Relaxed structures from a DFT study of Au on Si's site next to B on Si's site in Si (Fd-3m)

They can include metastable forms, forms that only their symmetry keeps from distorting, and reference structures, such as a clean host or a free molecule. Many lattices were held, and may come from another functional. Learned potentials proposed many of the starting structures, and made any amorphous part.

A supercell with the defect (1 Au, 1 B and 214 Si atoms, net moment 2 μB), relaxed in HSE06:
216
Lattice="16.3327 0 0 0 0 16.3327 0 -16.3327 0" pbc="T T T"
Si 0.67 -15.721 0.629
Si 3.347 -2.058 0.638
Si 6.137 -15.651 0.693
Si 11.58 -15.659 0.677
Si 3.405 -12.958 0.658
Si 8.852 -12.932 0.679
Si 14.298 -12.945 0.673
Si 0.682 -10.216 0.672
Si 6.121 -10.21 0.679
Si 11.573 -10.212 0.678
Si 3.397 -7.479 0.679
Si 8.843 -7.487 0.681
Si 14.294 -7.489 0.678
Si 6.115 -4.761 0.68
Si 11.569 -4.768 0.683
Si 0.685 -4.741 0.66
Si 8.852 -2.043 0.682
Si 14.318 -2.045 0.654
Si 4.765 -14.296 2.042
Si 10.215 -14.296 2.036
Si 15.662 -14.327 2.007
Si 2.041 -11.585 2.026
Si 7.487 -11.569 2.038
Si 12.935 -11.577 2.036
Si 15.654 -8.852 2.037
Si 4.76 -8.843 2.037
Si 10.208 -8.85 2.04
Si 2.036 -6.113 2.029
Si 7.48 -6.123 2.041
Si 12.932 -6.129 2.042
Si 4.732 -3.399 2.015
Si 10.21 -3.405 2.044
Si 15.649 -3.409 2.035
Si 2.043 -0.685 2.035
Si 7.492 -0.687 2.047
Si 12.948 -0.688 2.025
Si 3.399 -15.656 3.399
Si 8.852 -15.653 3.402
Si 14.295 -15.659 3.392
Si 0.679 -12.951 3.381
Si 6.125 -12.927 3.401
Si 11.572 -12.933 3.399
Si 3.401 -10.21 3.394
Si 8.847 -10.208 3.403
Si 14.293 -10.212 3.399
Si 0.679 -7.481 3.392
Si 6.121 -7.485 3.404
Si 11.569 -7.487 3.404
Si 3.397 -4.765 3.397
Si 8.842 -4.762 3.405
Si 14.291 -4.766 3.403
Si 0.678 -2.045 3.395
Si 6.107 -2.046 3.388
Si 11.579 -2.045 3.395
Si 2.041 -14.292 4.76
Si 7.489 -14.29 4.76
Si 12.935 -14.295 4.756
Si 4.763 -11.564 4.761
Si 10.21 -11.57 4.761
Si 15.657 -11.577 4.753
Si 2.039 -8.841 4.76
Si 7.485 -8.845 4.764
Si 12.932 -8.849 4.764
Si 4.758 -6.121 4.765
Si 10.207 -6.123 4.767
Si 15.652 -6.128 4.763
Si 2.038 -3.403 4.76
Si 7.474 -3.399 4.762
Si 12.93 -3.406 4.764
Si 4.762 -0.681 4.76
Si 10.211 -0.684 4.759
Si 15.653 -0.685 4.759
Si 0.678 -15.653 6.12
Si 6.125 -15.651 6.12
Si 11.569 -15.653 6.118
Si 3.401 -12.926 6.119
Si 8.847 -12.928 6.123
Si 14.293 -12.932 6.12
Si 0.679 -10.206 6.123
Si 6.123 -10.203 6.126
Si 11.568 -10.207 6.125
Si 3.399 -7.476 6.134
Si 8.845 -7.484 6.127
Si 14.291 -7.485 6.128
Si 0.678 -4.762 6.124
Si 6.119 -4.761 6.13
Si 11.568 -4.762 6.13
Si 3.398 -2.04 6.121
Si 8.846 -2.043 6.127
Si 14.291 -2.042 6.123
Si 4.767 -14.284 7.477
Si 10.211 -14.289 7.48
Si 15.652 -14.294 7.484
Si 2.042 -11.568 7.485
Si 7.486 -11.564 7.484
Si 12.935 -11.567 7.484
Si 4.76 -8.841 7.491
Si 10.208 -8.844 7.488
Si 15.656 -8.838 7.496
Si 2.034 -6.107 7.504
Si 7.482 -6.12 7.49
Si 12.931 -6.122 7.492
Si 4.754 -3.393 7.495
Si 10.211 -3.4 7.497
Si 15.648 -3.405 7.485
Si 2.039 -0.679 7.483
Si 7.483 -0.673 7.489
Si 12.924 -0.686 7.479
Si 8.855 -15.651 8.845
Si 3.4 -15.641 8.832
Si 14.276 -15.649 8.834
Si 0.679 -12.932 8.845
Si 6.126 -12.927 8.845
Si 11.57 -12.925 8.845
Si 3.4 -10.207 8.849
Si 8.844 -10.202 8.848
Si 0.669 -2.032 8.843
Si 14.293 -10.207 8.85
Si 0.677 -7.466 8.87
Si 6.119 -7.476 8.853
Si 11.568 -7.483 8.851
Si 8.843 -4.76 8.853
Si 14.293 -4.76 8.858
Si 3.397 -4.734 8.876
Si 6.12 -2.039 8.854
Si 11.585 -2.045 8.864
Si 2.041 -14.303 10.209
Si 7.498 -14.282 10.202
Si 12.928 -14.293 10.206
Si 4.761 -11.571 10.209
Si 10.211 -11.562 10.207
Si 15.656 -11.574 10.211
Si 2.04 -8.844 10.212
Si 7.481 -8.841 10.211
Si 12.935 -8.841 10.212
Si 4.753 -6.113 10.221
Si 10.207 -6.12 10.214
Si 15.658 -6.091 10.243
Si 7.48 -3.394 10.218
Si 12.957 -3.398 10.24
Si 10.212 -0.681 10.209
Si 15.622 -0.689 10.198
Si 4.761 -0.643 10.214
Si 2.007 -3.36 10.255
Si 0.682 -15.697 11.529
Si 11.572 -15.655 11.572
Si 6.146 -15.641 11.569
Si 3.4 -12.939 11.568
Si 8.855 -12.925 11.571
Si 14.304 -12.949 11.565
Si 0.681 -10.209 11.572
Si 6.122 -10.207 11.571
Si 11.576 -10.207 11.571
Si 3.394 -7.481 11.577
Si 8.839 -7.478 11.573
Si 14.295 -7.479 11.575
Si 11.576 -4.764 11.575
Si 0.659 -4.711 11.64
Si 6.104 -4.741 11.575
Si 14.335 -2.055 11.625
Si 3.408 -1.985 11.587
Si 8.852 -2.041 11.573
Si 4.764 -14.304 12.922
Si 10.213 -14.292 12.931
Si 15.668 -14.335 12.93
Si 2.042 -11.576 12.928
Si 7.487 -11.569 12.928
Si 12.94 -11.58 12.931
Si 4.759 -8.844 12.932
Si 10.211 -8.841 12.933
Si 15.655 -8.845 12.933
Si 2.039 -6.112 12.935
Si 7.472 -6.112 12.939
Si 12.945 -6.112 12.936
Si 10.212 -3.404 12.934
Si 7.493 -0.68 12.933
Si 12.937 -0.684 12.93
Si 4.732 -3.372 12.967
Si 15.765 -3.274 13.089
Au 1.832 -0.871 13.136
Si 3.451 -15.71 14.276
Si 8.854 -15.653 14.293
Si 14.341 -15.718 14.301
Si 0.69 -12.956 14.278
Si 6.126 -12.935 14.292
Si 11.59 -12.949 14.293
Si 3.399 -10.209 14.29
Si 8.849 -10.206 14.294
Si 14.299 -10.216 14.289
Si 0.678 -7.479 14.294
Si 6.103 -7.468 14.296
Si 11.581 -7.482 14.293
Si 8.85 -4.765 14.294
Si 3.335 -4.712 14.314
Si 14.313 -4.74 14.289
Si 6.138 -2.038 14.305
Si 11.576 -2.045 14.294
B 0.532 -2.201 14.444
Si 1.884 -3.277 15.54
Si 15.774 -0.836 15.528
Si 2.036 -14.348 15.621
Si 12.964 -14.326 15.643
Si 4.76 -11.576 15.647
Si 10.217 -11.577 15.648
Si 15.66 -11.587 15.644
Si 7.476 -8.841 15.649
Si 4.73 -6.093 15.648
Si 7.488 -14.295 15.652
Si 12.936 -8.853 15.65
Si 2.039 -8.845 15.65
Si 10.21 -6.129 15.654
Si 15.649 -6.116 15.656
Si 7.492 -3.409 15.66
Si 12.936 -3.41 15.657
Si 4.776 -0.698 15.679
Si 10.213 -0.684 15.653

A supercell with the defect (1 Au, 1 B and 214 Si atoms), relaxed in HSE06:
216
Lattice="16.3327 0 0 0 0 16.3327 0 -16.3327 0" pbc="T T T"
Si 0.665 -15.72 0.636
Si 3.348 -2.057 0.643
Si 6.138 -15.651 0.695
Si 11.577 -15.658 0.679
Si 3.402 -12.962 0.657
Si 8.85 -12.931 0.679
Si 14.296 -12.944 0.675
Si 0.681 -10.216 0.671
Si 6.119 -10.211 0.678
Si 11.572 -10.211 0.679
Si 3.396 -7.477 0.676
Si 8.842 -7.488 0.68
Si 14.295 -7.486 0.677
Si 6.114 -4.761 0.679
Si 11.568 -4.769 0.682
Si 0.684 -4.733 0.655
Si 8.851 -2.044 0.683
Si 14.307 -2.042 0.665
Si 4.764 -14.296 2.042
Si 10.212 -14.294 2.038
Si 15.659 -14.324 2.011
Si 2.04 -11.586 2.025
Si 7.485 -11.569 2.038
Si 12.934 -11.575 2.037
Si 15.655 -8.851 2.036
Si 4.758 -8.843 2.035
Si 10.208 -8.849 2.04
Si 2.036 -6.109 2.025
Si 7.479 -6.124 2.04
Si 12.933 -6.128 2.041
Si 4.733 -3.401 2.018
Si 10.21 -3.406 2.044
Si 15.648 -3.407 2.036
Si 2.042 -0.683 2.037
Si 7.492 -0.688 2.049
Si 12.941 -0.686 2.032
Si 3.399 -15.656 3.401
Si 8.851 -15.652 3.403
Si 14.293 -15.658 3.395
Si 0.678 -12.949 3.383
Si 6.124 -12.927 3.401
Si 11.57 -12.932 3.4
Si 3.4 -10.211 3.392
Si 8.846 -10.208 3.402
Si 14.293 -10.21 3.399
Si 0.679 -7.48 3.391
Si 6.121 -7.487 3.403
Si 11.569 -7.487 3.404
Si 3.397 -4.767 3.398
Si 8.842 -4.764 3.404
Si 14.292 -4.767 3.404
Si 0.678 -2.045 3.397
Si 6.107 -2.047 3.389
Si 11.577 -2.045 3.398
Si 2.041 -14.292 4.761
Si 7.487 -14.29 4.759
Si 12.934 -14.294 4.758
Si 4.762 -11.563 4.76
Si 10.209 -11.57 4.762
Si 15.657 -11.576 4.754
Si 2.039 -8.842 4.76
Si 7.484 -8.845 4.764
Si 12.933 -8.849 4.765
Si 4.758 -6.124 4.764
Si 10.207 -6.124 4.766
Si 15.652 -6.128 4.763
Si 2.038 -3.404 4.76
Si 7.475 -3.401 4.761
Si 12.931 -3.406 4.764
Si 4.761 -0.681 4.761
Si 10.211 -0.684 4.759
Si 15.652 -0.684 4.76
Si 0.678 -15.653 6.12
Si 6.125 -15.651 6.12
Si 11.568 -15.652 6.118
Si 3.4 -12.925 6.119
Si 8.846 -12.928 6.124
Si 14.293 -12.931 6.121
Si 0.679 -10.206 6.126
Si 6.122 -10.204 6.126
Si 11.569 -10.208 6.125
Si 3.399 -7.479 6.134
Si 8.845 -7.485 6.126
Si 14.292 -7.486 6.129
Si 0.679 -4.764 6.125
Si 6.12 -4.764 6.128
Si 11.57 -4.763 6.13
Si 3.398 -2.041 6.121
Si 8.848 -2.044 6.124
Si 14.291 -2.043 6.123
Si 4.766 -14.284 7.476
Si 10.211 -14.289 7.481
Si 15.652 -14.295 7.485
Si 2.042 -11.572 7.489
Si 7.485 -11.564 7.485
Si 12.935 -11.567 7.485
Si 4.759 -8.844 7.492
Si 10.208 -8.845 7.488
Si 15.657 -8.838 7.498
Si 2.036 -6.108 7.503
Si 7.483 -6.123 7.49
Si 12.932 -6.123 7.493
Si 4.757 -3.395 7.491
Si 10.212 -3.401 7.496
Si 15.649 -3.406 7.485
Si 2.039 -0.68 7.482
Si 7.489 -0.674 7.484
Si 12.921 -0.687 7.478
Si 8.854 -15.651 8.845
Si 3.402 -15.644 8.831
Si 14.273 -15.649 8.832
Si 6.125 -12.928 8.846
Si 11.569 -12.925 8.845
Si 8.844 -10.203 8.848
Si 0.671 -2.034 8.843
Si 6.129 -2.041 8.845
Si 0.679 -12.94 8.852
Si 3.399 -10.209 8.852
Si 14.295 -10.208 8.852
Si 0.678 -7.465 8.872
Si 6.119 -7.478 8.852
Si 11.569 -7.485 8.851
Si 8.846 -4.764 8.852
Si 14.293 -4.76 8.859
Si 3.398 -4.734 8.874
Si 11.584 -2.046 8.864
Si 2.041 -14.319 10.218
Si 7.499 -14.281 10.202
Si 12.927 -14.293 10.207
Si 4.759 -11.576 10.211
Si 10.211 -11.561 10.208
Si 15.656 -11.577 10.213
Si 2.04 -8.844 10.214
Si 7.48 -8.843 10.212
Si 12.938 -8.841 10.213
Si 4.755 -6.114 10.219
Si 10.208 -6.123 10.214
Si 15.661 -6.085 10.245
Si 7.483 -3.397 10.215
Si 12.954 -3.4 10.239
Si 10.211 -0.682 10.209
Si 15.616 -0.695 10.193
Si 4.78 -0.646 10.196
Si 2.019 -3.357 10.251
Si 0.663 -15.711 11.538
Si 11.57 -15.655 11.572
Si 6.148 -15.644 11.566
Si 14.302 -12.95 11.567
Si 3.397 -12.946 11.571
Si 8.855 -12.924 11.571
Si 0.681 -10.21 11.573
Si 6.119 -10.209 11.571
Si 11.577 -10.207 11.572
Si 3.394 -7.478 11.577
Si 8.84 -7.481 11.573
Si 14.298 -7.476 11.576
Si 11.575 -4.766 11.575
Si 0.665 -4.7 11.64
Si 6.109 -4.744 11.574
Si 14.328 -2.053 11.623
Si 3.43 -1.973 11.57
Si 8.853 -2.043 11.573
Si 4.757 -14.32 12.922
Si 10.212 -14.291 12.932
Si 15.664 -14.34 12.932
Si 2.041 -11.579 12.929
Si 7.483 -11.572 12.929
Si 12.94 -11.58 12.932
Si 4.757 -8.844 12.932
Si 10.211 -8.842 12.933
Si 15.656 -8.844 12.934
Si 2.039 -6.107 12.934
Si 7.474 -6.114 12.937
Si 12.949 -6.108 12.938
Si 10.212 -3.405 12.934
Si 7.494 -0.681 12.933
Si 12.933 -0.682 12.931
Si 4.74 -3.372 12.957
Si 15.771 -3.257 13.086
Au 1.853 -0.891 13.119
Si 3.445 -15.727 14.29
Si 8.853 -15.653 14.293
Si 14.333 -15.716 14.306
Si 0.688 -12.96 14.279
Si 6.12 -12.942 14.292
Si 11.588 -12.947 14.294
Si 3.398 -10.211 14.29
Si 8.846 -10.207 14.294
Si 14.3 -10.216 14.29
Si 0.679 -7.475 14.293
Si 6.101 -7.466 14.295
Si 11.583 -7.481 14.293
Si 8.85 -4.766 14.294
Si 3.336 -4.702 14.309
Si 14.318 -4.731 14.29
Si 6.14 -2.041 14.303
Si 11.574 -2.045 14.294
B 0.514 -2.168 14.457
Si 1.887 -3.26 15.534
Si 15.757 -0.835 15.544
Si 2.034 -14.355 15.622
Si 12.959 -14.323 15.646
Si 4.757 -11.58 15.646
Si 10.216 -11.576 15.649
Si 15.66 -11.589 15.645
Si 2.039 -8.844 15.649
Si 7.473 -8.841 15.648
Si 4.727 -6.088 15.645
Si 7.487 -14.296 15.652
Si 12.938 -8.852 15.65
Si 10.21 -6.131 15.653
Si 15.652 -6.111 15.654
Si 7.493 -3.41 15.659
Si 12.935 -3.407 15.658
Si 4.782 -0.704 15.684
Si 10.212 -0.684 15.654
